Relaxed structures from a DFT study of the reaction Si-O + HF → Si-F + H-O of one molecule with one Si-O bond in organosilicate glass (SiCOH) with two methyl groups to three Si (modelled as Si27C18O45H54)

They can include metastable forms, forms that only their symmetry keeps from distorting, and reference structures, such as a clean host or a free molecule. Many lattices were held, and may come from another functional. Learned potentials proposed many of the starting structures, and made any amorphous part.

A cell of the film with the gas or its products, at a minimum along the reaction's path (18 C, 1 F, 55 H, 45 O and 27 Si atoms), relaxed in r2SCAN+rVV10:
146
Lattice="12.1381 -0.1756 0.0355 -0.1779 12.2876 0.3125 0.0369 0.3095 12.2571" pbc="T T T"
H 9.166 2.991 0.3
H 10.258 5.455 0.336
Si 0.135 11.673 0.41
C 9.838 2.166 0.553
O 6.929 4.553 0.645
H 9.232 1.26 0.673
Si 10.197 9.416 0.739
H 7.836 10.175 0.791
H 7.98 8.422 1.001
C 3.798 10.346 0.963
H 11.543 4.545 1.128
O 5.261 7.43 1.126
H 3.346 9.363 1.128
O 10.918 10.85 1.079
C 10.916 5.436 1.21
C 8.439 9.386 1.25
H 4.86 10.292 1.221
Si 5.245 1.36 1.258
Si 11.94 6.953 1.333
O 3.729 0.809 1.39
H 10.29 2.388 1.526
O 10.99 8.251 1.55
O 1.351 11.604 1.454
O 5.224 2.901 1.757
Si 2.905 11.622 1.924
Si 6.27 4.103 2.082
H 10.284 5.335 2.099
O 6.264 0.489 2.159
H 8.366 9.508 2.335
Si 4.963 6.881 2.617
O 0.8 6.965 2.565
O 5.434 5.344 2.714
H 8.199 2.773 2.836
O 3.393 6.982 2.972
C 7.576 3.57 3.254
H 8.225 4.406 3.533
O 3.007 11.382 3.533
Si 1.965 7.455 3.556
O 5.823 7.79 3.646
O 6.218 10.419 3.587
H 11.46 11.543 3.553
O 1.89 9.069 3.689
Si 6.695 11.969 3.711
O 8.315 12.018 3.653
H 10.727 9.97 3.831
H 0.994 0.879 4.11
H 1.154 2.645 4.148
H 7.116 3.183 4.171
H 2.584 1.617 4.326
C 10.927 10.942 4.293
H 10.894 6.019 4.507
Si 5.728 9.164 4.489
Si 2.787 10.129 4.526
C 1.524 1.71 4.584
O 6.376 0.337 4.793
H 10.917 7.741 4.915
O 4.191 9.416 4.921
Si 9.387 11.753 4.869
O 1.737 6.851 5.034
H 11.594 10.775 5.148
O 9.883 0.911 5.223
C 11.017 6.731 5.329
H 10.134 3.958 5.588
O 6.665 9.04 5.796
O 2.074 10.595 5.892
H 10.198 6.574 6.038
O 8.66 10.78 5.954
Si 0.518 6.711 6.11
Si 5.83 0.177 6.324
H 8.586 3.534 6.338
Si 1.277 1.731 6.407
C 9.672 3.467 6.45
O 4.07 12.146 6.537
Si 10.254 1.728 6.578
H 3.869 5.441 6.594
O 0.691 5.228 6.749
O 11.85 1.701 6.831
H 5.646 2.573 6.796
Si 7.477 10.059 6.793
O 2.087 2.989 7.046
O 1.826 0.381 7.139
Si 2.701 11.483 7.125
C 6.102 1.711 7.295
H 9.968 4.025 7.345
O 0.681 7.841 7.285
O 6.425 11.192 7.322
H 7.165 1.906 7.456
Si 1.854 4.482 7.624
C 3.455 5.395 7.606
H 9.035 8.483 7.708
O 9.526 0.97 7.822
H 3.329 6.42 7.972
C 8.213 9.062 8.143
H 5.627 1.613 8.278
H 4.185 4.892 8.252
H 3.503 9.512 8.324
H 7.492 8.364 8.573
C 3.09 10.484 8.615
H 10.096 6.921 8.773
Si 0.272 7.956 8.856
H 8.631 9.676 8.946
O 1.233 4.397 9.117
H 11.267 5.623 9.096
O -0.099 9.505 9.219
H 2.22 10.309 9.248
H 3.846 11.004 9.214
Si 9.802 0.494 9.345
C 11.012 6.666 9.312
H 7.836 5.868 9.373
O 10.62 11.49 9.622
O 1.583 7.54 9.732
H 5.473 8.918 9.8
H 7.484 11.589 9.886
O 10.535 1.72 10.133
H 7.558 0.946 10.209
H 2.442 1.901 10.447
C 8.084 5.724 10.43
H 10.794 6.749 10.381
Si 11.427 10.315 10.371
H 8.892 4.988 10.484
C 8.026 12.353 10.453
H 3.65 3.19 10.619
F 6.086 3.825 10.647
Si 1.411 4.109 10.697
H 8.468 6.675 10.813
H 6.843 8.818 10.916
C 5.758 8.962 10.856
C 2.684 2.824 10.986
O 5.362 6.191 11.241
H 5.54 9.966 11.222
O 12.072 3.537 11.301
Si 1.867 7.103 11.262
O 0.459 11.148 11.283
H 5.762 2.251 11.393
Si 6.611 5.179 11.358
O 1.864 5.498 11.426
O 10.413 9.502 11.372
Si 11.181 2.201 11.545
H 8.167 11.988 11.475
O 3.289 7.719 11.692
Si 4.895 7.652 11.811
O 0.086 1.242 12.03
O 5.827 1.503 12.002
H 2.784 2.581 12.046
O 0.717 7.73 12.213
H 3.741 10.878 12.152

A cell of the film after the reaction (18 C, 1 F, 55 H, 45 O and 27 Si atoms), relaxed in r2SCAN+rVV10:
146
Lattice="12.1381 -0.1756 0.0355 -0.1779 12.2876 0.3125 0.0369 0.3095 12.2571" pbc="T T T"
H 9.156 2.993 0.281
H 10.27 5.438 0.338
Si 0.141 11.673 0.411
C 9.826 2.17 0.547
O 6.908 4.559 0.62
H 9.218 1.265 0.667
Si 10.197 9.418 0.75
H 7.852 10.224 0.828
H 7.959 8.464 1.005
C 3.81 10.349 0.967
H 11.565 4.54 1.126
O 5.255 7.43 1.108
H 3.35 9.368 1.118
O 10.936 10.84 1.095
C 10.929 5.423 1.213
H 4.87 10.286 1.232
Si 5.267 1.368 1.269
Si 11.936 6.95 1.337
C 8.44 9.413 1.267
O 3.753 0.809 1.395
O 1.367 11.619 1.444
H 10.269 2.399 1.522
O 10.971 8.237 1.553
O 5.231 2.907 1.771
Si 2.917 11.627 1.926
Si 6.273 4.119 2.07
H 10.297 5.312 2.101
O 6.292 0.507 2.172
H 8.377 9.517 2.355
Si 4.961 6.892 2.604
O 0.797 6.975 2.57
O 5.435 5.356 2.706
H 8.218 2.807 2.82
O 3.392 6.993 2.963
C 7.598 3.609 3.232
H 8.247 4.453 3.488
O 3.006 11.391 3.535
Si 1.966 7.464 3.557
O 5.823 7.805 3.625
O 6.225 10.433 3.586
H 11.47 11.482 3.562
O 1.892 9.077 3.692
Si 6.711 11.979 3.724
O 8.332 12.02 3.672
H 10.71 9.923 3.845
H 0.985 0.859 4.133
H 1.112 2.629 4.144
H 7.15 3.238 4.16
H 2.563 1.629 4.317
C 10.927 10.893 4.304
H 10.908 6.001 4.505
Si 5.733 9.173 4.479
Si 2.79 10.137 4.527
C 1.506 1.707 4.588
O 6.386 0.339 4.807
H 10.921 7.723 4.908
O 4.198 9.427 4.918
Si 9.406 11.736 4.883
O 1.745 6.858 5.035
O 9.943 0.889 5.227
H 11.592 10.717 5.159
C 11.025 6.716 5.325
H 10.111 3.941 5.554
O 6.675 9.036 5.782
O 2.08 10.601 5.896
H 10.206 6.556 6.034
O 8.662 10.787 5.977
Si 0.526 6.709 6.11
Si 5.832 0.173 6.334
H 8.572 3.501 6.311
Si 1.283 1.743 6.415
C 9.659 3.455 6.423
O 4.069 12.16 6.544
Si 10.271 1.729 6.579
H 3.891 5.458 6.623
H 5.666 2.565 6.827
O 0.709 5.231 6.755
Si 7.474 10.05 6.795
O 11.863 1.738 6.859
O 2.115 2.995 7.04
O 1.823 0.388 7.142
Si 2.701 11.492 7.129
C 6.117 1.696 7.318
H 9.945 4.031 7.31
O 0.674 7.845 7.284
O 6.411 11.172 7.324
H 7.182 1.882 7.478
Si 1.87 4.483 7.631
C 3.465 5.407 7.63
H 9.031 8.472 7.707
O 9.534 0.971 7.818
H 3.325 6.43 7.996
C 8.205 9.045 8.142
H 5.643 1.593 8.302
H 4.192 4.911 8.284
H 3.523 9.532 8.328
H 7.484 8.34 8.563
C 3.085 10.493 8.619
H 10.088 6.909 8.753
Si 0.259 7.953 8.854
H 8.616 9.654 8.951
O 1.244 4.382 9.121
H 11.261 5.617 9.089
H 2.207 10.295 9.235
H 3.819 11.024 9.236
Si 9.798 0.494 9.342
H 7.814 5.842 9.339
C 10.999 6.659 9.3
O 12.025 9.325 9.259
O 10.617 11.49 9.625
O 1.568 7.534 9.732
H 5.469 8.922 9.785
H 7.473 11.597 9.859
O 10.525 1.719 10.134
H 7.553 0.946 10.206
C 8.059 5.707 10.398
H 10.772 6.744 10.367
Si 11.421 10.315 10.376
C 8.017 12.351 10.438
H 2.449 1.898 10.474
H 8.869 4.973 10.462
F 6.041 3.825 10.632
H 3.65 3.192 10.662
Si 1.409 4.105 10.704
H 8.441 6.661 10.775
C 5.752 8.966 10.841
H 6.837 8.82 10.904
C 2.68 2.822 11.014
O 5.346 6.199 11.216
H 5.537 9.972 11.205
O 12.066 3.534 11.299
Si 6.585 5.177 11.333
Si 1.856 7.105 11.262
O 0.458 11.146 11.283
H 5.763 2.252 11.398
O 1.855 5.499 11.429
O 10.407 9.508 11.382
Si 11.174 2.199 11.545
H 8.154 11.97 11.455
O 3.278 7.727 11.681
Si 4.886 7.658 11.795
O 0.075 1.239 12.03
O 5.861 1.517 12.017
H 2.764 2.582 12.077
O 0.711 7.735 12.217
H 3.761 10.893 12.157

A cell of the film after the gas was taken out (18 C, 54 H, 45 O and 27 Si atoms), relaxed in r2SCAN+rVV10:
144
Lattice="12.1381 -0.1756 0.0355 -0.1779 12.2876 0.3125 0.0369 0.3095 12.2571" pbc="T T T"
O 1.097 7.337 0.193
H 10.83 5.157 0.301
H 3.985 9.613 0.628
C 4.434 10.612 0.555
H 9.275 3.164 0.66
O 1.928 11.844 0.655
C 9.842 2.249 0.845
H 9.13 1.436 1.024
Si 10.653 9.352 1.005
H 5.441 10.568 0.977
O 4.131 1.06 1.057
O 7.109 4.568 1.118
O 4.662 6.841 1.231
Si 5.525 1.825 1.29
C 11.33 5.215 1.272
O 11.715 10.569 1.269
H 11.99 4.348 1.352
Si 0.131 6.949 1.449
H 8.275 8.936 1.357
H 8.617 10.674 1.354
Si 3.352 11.83 1.408
O 11.23 8.005 1.69
C 8.989 9.699 1.685
O 6.651 0.765 1.802
H 10.412 2.395 1.768
H 10.56 5.138 2.048
O 5.421 3.017 2.393
Si 6.528 4.215 2.62
O 1.058 6.789 2.773
Si 4.953 6.831 2.812
H 8.986 9.701 2.778
O 3.142 11.498 2.984
O 5.765 5.506 3.235
O 5.847 8.132 3.189
O 6.426 10.698 3.242
O 8.648 0.045 3.343
H 8.451 2.867 3.355
O 2.168 9.1 3.359
H 11.476 11.885 3.533
Si 6.868 12.245 3.459
O 3.563 6.859 3.631
C 7.878 3.711 3.75
Si 2.096 7.527 3.755
H 8.568 4.545 3.918
H 0.5 1.511 3.981
H 2.179 2.045 4.148
Si 5.868 9.451 4.115
Si 2.935 10.335 4.076
H 10.933 10.315 4.104
H 0.863 3.212 4.331
O 6.303 0.569 4.446
H 10.886 5.991 4.371
C 11.057 11.363 4.396
C 1.162 2.177 4.537
O 4.371 9.798 4.617
H 7.473 3.409 4.721
H 10.786 7.722 4.714
Si 9.451 12.056 4.941
C 10.896 6.734 5.175
H 11.793 11.381 5.206
O 1.594 7.392 5.276
O 9.765 1.19 5.408
O 6.809 9.231 5.407
O 2.119 10.875 5.352
H 10.024 6.56 5.813
O 4.189 0.152 5.945
O 8.734 10.969 5.915
Si 5.784 0.386 5.987
H 10.121 4.182 6.03
Si 0.319 6.819 6.113
Si 1.13 1.89 6.357
H 5.697 2.771 6.525
O 0.666 5.278 6.51
Si 7.444 10.222 6.552
Si 2.665 11.64 6.698
O 1.73 0.448 6.8
Si 10.173 1.879 6.827
H 3.8 5.544 6.777
C 9.68 3.649 6.876
H 8.598 3.803 6.854
O 6.328 11.35 6.939
O 11.774 1.771 7.026
C 6.134 1.882 6.992
H 7.205 2.037 7.139
O 2.022 3.061 7.062
O 0.194 7.731 7.447
Si 1.696 4.57 7.565
C 3.266 5.52 7.733
H 8.744 8.523 7.658
H 3.681 9.68 7.741
H 10.077 4.1 7.793
O 9.421 1.053 8.009
H 5.674 1.768 7.98
H 3.071 6.553 8.04
C 7.937 9.19 7.979
C 2.977 10.455 8.062
H 7.098 8.574 8.314
H 2.048 9.97 8.374
H 3.925 5.064 8.481
H 8.307 9.778 8.822
H 3.399 10.961 8.937
O 0.872 4.486 8.967
H 9.71 6.978 9.094
Si 12.048 7.751 9.06
O 11.77 9.344 9.275
Si 9.438 0.411 9.494
H 7.229 4.277 9.608
H 10.828 5.675 9.551
H 6.967 11.827 9.616
C 10.622 6.746 9.653
O 10.096 11.299 9.75
O 1.272 7.53 9.822
H 2.117 1.817 10.038
H 6.248 7.774 10.097
H 7.189 1.039 10.249
H 3.359 3.072 10.208
Si 11.225 10.353 10.401
C 7.535 12.385 10.368
O 10.182 1.434 10.506
Si 1.126 4.015 10.502
H 8.216 5.437 10.509
C 2.407 2.706 10.611
C 7.739 4.453 10.563
H 8.525 3.7 10.662
H 10.424 6.965 10.708
O 0.29 11.441 10.982
O 11.824 3.382 11.14
Si 1.861 6.926 11.195
O 3.445 7.224 11.197
C 6.177 7.96 11.173
O 1.598 5.338 11.329
H 5.965 9.023 11.319
H 7.527 11.807 11.3
H 2.586 2.405 11.647
O 5.229 5.317 11.623
H 7.158 7.747 11.614
O 10.59 9.488 11.632
Si 11.009 2.107 11.726
H 4.545 11.171 11.748
Si 6.524 4.372 11.937
Si 4.867 6.891 11.893
O 6.035 2.82 12.149
O 12.103 1.049 12.296
Si 0.429 12.042 12.493

A cell of the film with the gas or its products, at a minimum along the reaction's path (18 C, 1 F, 55 H, 45 O and 27 Si atoms), relaxed in r2SCAN+rVV10:
146
Lattice="12.579 0.0609 0.2249 0.062 11.8359 0.0011 0.2299 -0.0009 12.4264" pbc="T T T"
Si 2.395 9.225 0.273
H 3.134 4.112 0.371
H 7.431 8.133 0.38
C 6.58 8.823 0.398
O 8.236 11.15 0.357
O 11.843 0.237 0.505
Si 4.36 11.614 0.552
H 9.083 5.915 0.741
O 3.46 10.31 0.826
H 5.754 8.365 0.947
Si 2.21 1.934 1.047
H 1.283 7.226 1.13
C 10.942 9.413 1.058
Si 12.324 10.614 1.086
O 3.601 1.109 1.154
H 11.614 3.114 1.151
C 2.529 3.731 1.199
H 1.592 4.296 1.232
Si 7.052 10.407 1.206
H 6.044 6.214 1.259
O 5.792 11.439 1.27
H 5.59 4.503 1.373
H 10.723 6.157 1.362
H 10.018 9.864 1.424
C 2.103 7.866 1.478
H 9.918 4.598 1.577
C 9.761 5.679 1.568
H 2.993 7.248 1.61
H 11.182 8.545 1.681
C 5.481 5.484 1.847
H 4.425 5.76 1.805
H 3.067 3.917 2.133
O 1.19 1.486 2.22
O 0.254 10.833 2.398
H 9.025 1.827 2.538
H 1.837 8.27 2.459
O 7.626 10.191 2.713
F 4.615 8.639 2.988
O 8.57 7.759 3.09
Si 0.444 0.406 3.153
Si 9.049 6.213 3.172
O 7.753 5.272 3.524
H 4.977 7.933 3.518
C 8.841 1.683 3.61
Si 6.131 5.402 3.557
H 8.425 0.679 3.731
O 11.613 1.116 3.817
Si 8.271 9.195 3.812
H 10.539 10.159 3.782
H 8.086 2.413 3.919
H 2.845 5.301 3.889
H 1.108 5.36 4.244
O 1.377 0.119 4.444
O 5.495 4.159 4.372
O 10.118 6.037 4.396
O 5.757 6.792 4.387
Si 10.408 1.925 4.53
C 9.809 9.875 4.544
O 10.813 3.512 4.576
C 2.106 5.371 4.693
O 7.173 8.922 5
H 5.021 1.258 5.174
O 1.989 2.557 5.23
H 2.248 6.341 5.183
H 10.264 9.097 5.167
H 9.617 10.744 5.179
Si 10.384 4.822 5.434
H 6.705 1.6 5.607
Si 6.492 7.601 5.621
Si 1.613 1.065 5.731
C 5.663 1.78 5.891
Si 5.344 3.581 5.902
Si 2.317 4.009 5.91
O 10.311 1.431 6.089
O 9.05 4.482 6.296
O 7.619 6.658 6.284
O 11.589 5.245 6.435
O 3.854 3.967 6.46
H 7.36 11.029 6.504
O 0.26 1.059 6.599
O 2.794 0.494 6.664
O 5.371 7.952 6.706
O 6.437 4.347 6.84
H 12.574 7.964 6.845
H 5.505 1.334 6.876
H 11.555 9.41 6.891
Si 7.793 5.213 7.033
O 1.282 4.192 7.166
Si 11.371 1.542 7.31
O 4.098 10.142 7.271
H 8.408 0.227 7.423
H 8.741 10.318 7.354
C 7.968 11.092 7.412
C 12.006 8.624 7.508
Si 12.274 4.471 7.712
O 1.526 10.366 7.807
Si 2.931 11.146 7.761
O 11.473 3.055 7.873
Si 4.868 8.881 7.924
H 11.195 8.04 7.953
O 10.865 0.52 8.448
Si 0.475 9.377 8.551
C 8.108 5.471 8.824
O 3.873 8.009 8.833
O 6.116 9.423 8.802
H 4.181 2.838 8.926
Si 6.925 10.847 8.896
O 5.805 0.248 9.021
H 8.886 6.226 8.975
O 3.271 11.734 9.227
H 8.425 4.545 9.315
C 12.085 5.39 9.284
H 7.199 5.828 9.319
H 12.564 6.371 9.267
O 1.298 8.295 9.445
H 2.489 5.378 9.485
H 11.028 5.515 9.538
O 12.104 10.334 9.749
Si 4.496 0.627 9.92
C 4.26 2.449 9.948
Si 11.435 11.796 9.883
Si 2.749 7.777 9.983
H 12.552 4.805 10.082
H 7.973 2.055 10.202
O 7.797 10.78 10.262
H 5.094 2.962 10.438
C 2.696 5.981 10.375
O 12.444 1.035 10.464
H 3.333 2.704 10.47
H 3.67 5.671 10.768
O 10.179 11.68 10.873
H 1.939 5.752 11.132
C 7.948 1.654 11.221
O 3.177 8.646 11.283
Si 8.616 11.747 11.283
O 4.795 11.818 11.387
H 6.918 1.71 11.585
H 6.493 8.994 11.79
H 8.559 2.298 11.861
Si 12.676 1.444 12.024
H 12.22 3.881 12.028
O 1.702 1.561 12.055
H 10.735 2.94 12.206
O 1.219 9.993 12.409
C 11.79 2.988 12.49
H 10.994 9.071 12.459

A cell of the film with the gas or its products, at a minimum along the reaction's path (18 C, 1 F, 55 H, 45 O and 27 Si atoms), relaxed in r2SCAN+rVV10:
146
Lattice="12.579 0.0609 0.2249 0.062 11.8359 0.0011 0.2299 -0.0009 12.4264" pbc="T T T"
C 6.857 8.955 0.149
O 12.548 11.63 0.275
C 11.372 2.446 0.425
O 3.138 10.692 0.442
O 8.059 11.558 0.383
Si 2.608 9.155 0.485
Si 4.3 11.804 0.471
H 10.405 1.95 0.554
H 3.014 4.3 0.594
H 9.068 5.978 0.603
O 0.99 9.197 0.636
H 6.746 3.905 0.685
H 6.333 8.184 0.724
Si 2.209 2.05 1.14
C 10.784 9.563 1.121
Si 7.025 10.519 1.111
O 3.642 1.285 1.206
H 5.213 3.178 1.208
H 10.65 6.349 1.304
Si 12.432 10.347 1.251
O 5.59 11.28 1.283
H 11.703 2.795 1.408
C 2.473 3.842 1.429
H 9.988 4.713 1.442
H 9.997 10.28 1.367
C 6.216 3.46 1.534
H 1.522 4.371 1.548
C 9.729 5.777 1.454
H 6.737 2.539 1.812
H 10.695 8.703 1.789
H 3.056 7.205 1.909
C 3.343 8.262 1.911
H 4.435 8.313 1.897
O 1.196 1.42 2.237
H 3.06 3.995 2.34
F 5.384 5.971 2.412
O 0.149 10.837 2.541
H 8.92 1.916 2.621
O 7.606 10.233 2.6
H 2.995 8.709 2.85
Si 6.184 4.657 2.918
Si 8.902 6.205 3.041
O 8.33 7.719 2.98
Si 0.392 0.429 3.222
O 7.674 5.154 3.296
H 8.454 0.611 3.716
C 8.786 1.653 3.677
Si 8.052 9.148 3.722
O 11.582 1.214 3.843
H 2.643 5.447 3.823
H 10.394 9.883 3.926
H 4.786 6.989 3.964
H 7.992 2.288 4.081
H 0.886 5.351 4.091
O 5.372 4.151 4.212
O 9.946 6.061 4.292
O 1.283 0.16 4.547
Si 10.349 1.958 4.58
O 10.683 3.557 4.614
C 1.859 5.445 4.583
C 9.559 9.71 4.613
O 6.796 8.954 4.748
O 4.775 7.201 4.907
H 4.766 1.276 5.082
H 1.898 6.419 5.082
O 1.754 2.634 5.239
H 9.385 10.631 5.176
H 9.869 8.936 5.325
Si 10.213 4.903 5.392
H 6.467 1.599 5.453
Si 6.113 7.771 5.616
Si 1.491 1.145 5.813
C 5.437 1.806 5.764
Si 5.166 3.619 5.751
Si 2.125 4.119 5.825
O 7.252 6.635 5.846
O 10.259 1.451 6.135
O 8.856 4.602 6.226
O 3.687 4.064 6.287
O 11.397 5.37 6.401
H 7.119 10.934 6.536
O 2.725 0.652 6.72
O 0.171 1.089 6.733
O 6.261 4.333 6.716
H 0.359 8.006 6.724
H 5.312 1.385 6.764
Si 7.524 5.345 6.807
H 11.897 9.485 6.775
O 1.135 4.368 7.11
O 5.67 8.268 7.078
H 8.378 0.064 7.224
Si 11.278 1.633 7.386
H 8.464 10.136 7.367
O 4.101 10.337 7.388
C 7.813 11.017 7.379
C 12.256 8.733 7.488
Si 12.124 4.618 7.669
O 11.369 3.179 7.84
H 11.395 8.141 7.812
Si 2.96 11.375 7.88
O 1.576 10.593 8.074
Si 4.875 9.138 8.161
O 10.744 0.701 8.592
C 7.777 5.854 8.557
H 8.558 6.618 8.634
Si 0.509 9.527 8.661
O 5.929 0.622 9.019
H 4.241 3.204 8.951
H 6.856 6.279 8.971
O 3.836 8.215 8.963
Si 6.911 11.106 8.97
H 8.069 5 9.177
H 2.358 5.534 9.245
C 11.911 5.533 9.244
O 5.945 9.798 9.184
O 3.329 0.23 9.273
H 12.451 6.482 9.271
H 10.849 5.729 9.427
O 1.281 8.488 9.649
O 11.985 10.426 9.744
Si 4.619 0.989 9.923
Si 11.357 0.085 9.967
H 8.366 2.308 10.043
C 4.341 2.801 9.966
H 12.283 4.913 10.066
Si 2.715 7.833 10.079
C 2.605 6.005 10.201
O 7.916 11.107 10.238
O 12.518 1.103 10.491
H 3.413 3.019 10.503
H 5.166 3.329 10.456
H 3.575 5.612 10.524
H 1.856 5.699 10.94
C 8.173 2.004 11.079
O 10.261 11.849 11.09
Si 8.602 0.227 11.309
H 7.116 2.183 11.294
O 4.913 0.366 11.396
O 3.201 8.445 11.5
H 6.552 9.114 11.633
H 8.767 2.646 11.738
Si 0.242 1.223 11.863
O 1.756 1.798 12.093
H 11.451 3.32 12.209
H 8.082 8.564 12.333
H 10.85 9.223 12.519

A cell of the film after the reaction (18 C, 1 F, 55 H, 45 O and 27 Si atoms), relaxed in r2SCAN+rVV10:
146
Lattice="12.579 0.0609 0.2249 0.062 11.8359 0.0011 0.2299 -0.0009 12.4264" pbc="T T T"
C 6.845 8.955 0.154
O 12.542 11.64 0.274
C 11.375 2.46 0.427
O 8.067 11.55 0.382
H 10.403 1.972 0.543
Si 2.602 9.157 0.49
O 3.136 10.692 0.486
Si 4.297 11.806 0.482
H 3.02 4.302 0.596
H 9.068 5.968 0.604
O 0.982 9.202 0.62
H 6.753 3.919 0.675
H 6.341 8.182 0.743
Si 2.21 2.057 1.141
C 10.78 9.566 1.113
Si 7.025 10.521 1.111
O 3.647 1.297 1.207
H 5.218 3.195 1.196
Si 12.427 10.352 1.242
H 10.649 6.36 1.294
O 5.598 11.294 1.284
H 11.7 2.798 1.416
C 2.472 3.849 1.43
H 10.004 4.719 1.446
H 9.99 10.28 1.358
C 6.223 3.469 1.522
H 1.522 4.381 1.541
C 9.735 5.78 1.453
H 6.741 2.543 1.791
H 10.694 8.706 1.782
H 3.047 7.171 1.864
C 3.316 8.231 1.906
H 4.407 8.301 1.92
O 1.199 1.419 2.236
H 3.054 4.003 2.343
F 5.393 5.972 2.416
O 0.148 10.836 2.534
H 8.92 1.913 2.619
O 7.606 10.232 2.6
H 2.939 8.643 2.848
Si 6.194 4.655 2.915
Si 8.909 6.207 3.041
O 8.334 7.719 2.982
Si 0.392 0.427 3.217
O 7.684 5.152 3.295
H 8.459 0.608 3.715
C 8.787 1.65 3.675
Si 8.055 9.149 3.722
O 11.584 1.214 3.836
H 2.647 5.453 3.821
H 10.396 9.885 3.924
H 4.795 6.979 3.965
H 7.992 2.284 4.079
H 0.891 5.355 4.095
O 5.384 4.141 4.206
O 9.955 6.064 4.29
O 1.281 0.155 4.543
Si 10.352 1.959 4.576
O 10.684 3.558 4.607
C 1.865 5.446 4.584
C 9.562 9.713 4.611
O 6.8 8.953 4.749
O 4.783 7.194 4.907
H 4.784 1.267 5.081
H 1.907 6.417 5.088
O 1.763 2.631 5.231
H 9.387 10.635 5.173
H 9.873 8.94 5.323
Si 10.221 4.904 5.389
H 6.481 1.592 5.468
Si 6.12 7.767 5.616
Si 5.176 3.613 5.746
Si 1.496 1.142 5.806
C 5.448 1.8 5.768
Si 2.134 4.115 5.82
O 7.261 6.634 5.846
O 10.266 1.452 6.131
O 8.867 4.604 6.228
O 3.697 4.059 6.279
O 11.41 5.367 6.395
H 7.113 10.948 6.536
O 2.732 0.646 6.711
O 0.179 1.091 6.73
O 6.271 4.33 6.708
H 0.307 7.993 6.733
H 5.312 1.383 6.768
Si 7.531 5.343 6.807
H 11.856 9.481 6.797
O 1.145 4.361 7.107
O 5.676 8.262 7.078
H 8.358 0.096 7.225
Si 11.285 1.633 7.381
H 8.473 10.168 7.36
O 4.109 10.332 7.382
C 7.807 11.038 7.378
C 12.223 8.73 7.507
Si 12.135 4.615 7.665
O 11.376 3.178 7.837
H 11.364 8.149 7.854
Si 2.959 11.364 7.867
O 1.575 10.576 8.041
Si 4.881 9.134 8.158
O 10.752 0.7 8.587
C 7.777 5.846 8.559
H 8.566 6.602 8.643
Si 0.509 9.526 8.659
H 4.236 3.187 8.944
O 5.916 0.618 9.026
H 6.858 6.28 8.969
O 3.841 8.212 8.96
Si 6.908 11.108 8.971
H 8.056 4.988 9.18
C 11.922 5.531 9.239
O 5.951 9.794 9.182
O 3.315 0.214 9.268
H 2.356 5.534 9.282
H 12.467 6.476 9.27
H 10.861 5.734 9.418
O 1.288 8.49 9.644
O 12.004 10.438 9.752
Si 4.6 0.976 9.925
Si 11.363 0.093 9.966
C 4.321 2.789 9.962
H 8.359 2.314 10.054
H 12.286 4.906 10.062
Si 2.721 7.844 10.083
C 2.614 6.017 10.23
O 7.915 11.108 10.237
O 12.515 1.12 10.492
H 3.387 3.013 10.486
H 5.141 3.317 10.46
H 3.589 5.628 10.545
H 1.874 5.721 10.981
C 8.167 2.002 11.088
O 10.263 11.853 11.084
Si 8.604 0.226 11.309
H 7.11 2.174 11.305
O 4.888 0.35 11.397
O 3.21 8.476 11.494
H 6.517 9.108 11.65
H 8.758 2.641 11.752
Si 0.242 1.234 11.864
O 1.758 1.802 12.094
H 11.466 3.341 12.217
H 8.067 8.571 12.316
H 10.847 9.224 12.511
